Relaxed surfaces of SrIr2GaSi (I4mm)

Miller indices refer to the conventional cell with roughly a = 4.2 Å, c = 10.6 Å. A slab's termination, or an adsorbate's site, needn't be the most stable one. Unless it was free, the lattice is the bulk crystal's, which may come from another functional.

A (001) slab (6 Ga, 12 Ir, 6 Si and 6 Sr atoms), relaxed in r2SCAN with the first 12 atoms held:
30
Lattice="5.9449 0 0 0 5.9449 0 0 0 31.108" pbc="T T F"
Sr 2.972 0 12.936
Sr 0 2.972 12.936
Si 0 0 14.41
Si 2.972 2.972 14.41
Ir 1.486 1.486 15.493
Ir 4.459 1.486 15.493
Ir 1.486 4.459 15.493
Ir 4.459 4.459 15.493
Ga 2.972 0 16.839
Ga 0 2.972 16.839
Sr 0 0 18.172
Sr 2.972 2.972 18.172
Sr 0 0 7.973
Si 2.972 0 9.256
Si 0 2.972 9.256
Ir 1.515 1.515 10.318
Ir 4.43 1.515 10.318
Ir 1.515 4.43 10.318
Ir 4.43 4.43 10.318
Ga 0 0 11.611
Ga 2.972 2.972 11.709
Si 2.972 0 19.551
Si 0 2.972 19.63
Ir 1.504 1.469 20.672
Ir 4.441 1.469 20.672
Ir 1.504 4.476 20.672
Ir 4.441 4.476 20.672
Ga 0 0 22.007
Ga 2.972 2.972 22.009
Sr 0 2.972 23.156

A (001) slab (3 Ga, 6 Ir, 3 Si and 3 Sr atoms), relaxed in r2SCAN with the first 5 atoms held:
15
Lattice="4.2037 0 0 0 4.2037 0 0 0 29.7751" pbc="T T F"
Sr 2.102 2.102 12.936
Si 0 0 14.41
Ir 2.102 0 15.493
Ir 0 2.102 15.493
Ga 2.102 2.102 16.839
Sr 0 0 7.822
Si 2.102 2.102 9.155
Ir 2.102 0 10.259
Ir 0 2.102 10.259
Ga 0 0 11.612
Sr 0 0 18.191
Si 2.102 2.102 19.616
Ir 2.102 0 20.672
Ir 0 2.102 20.672
Ga 0 0 21.965
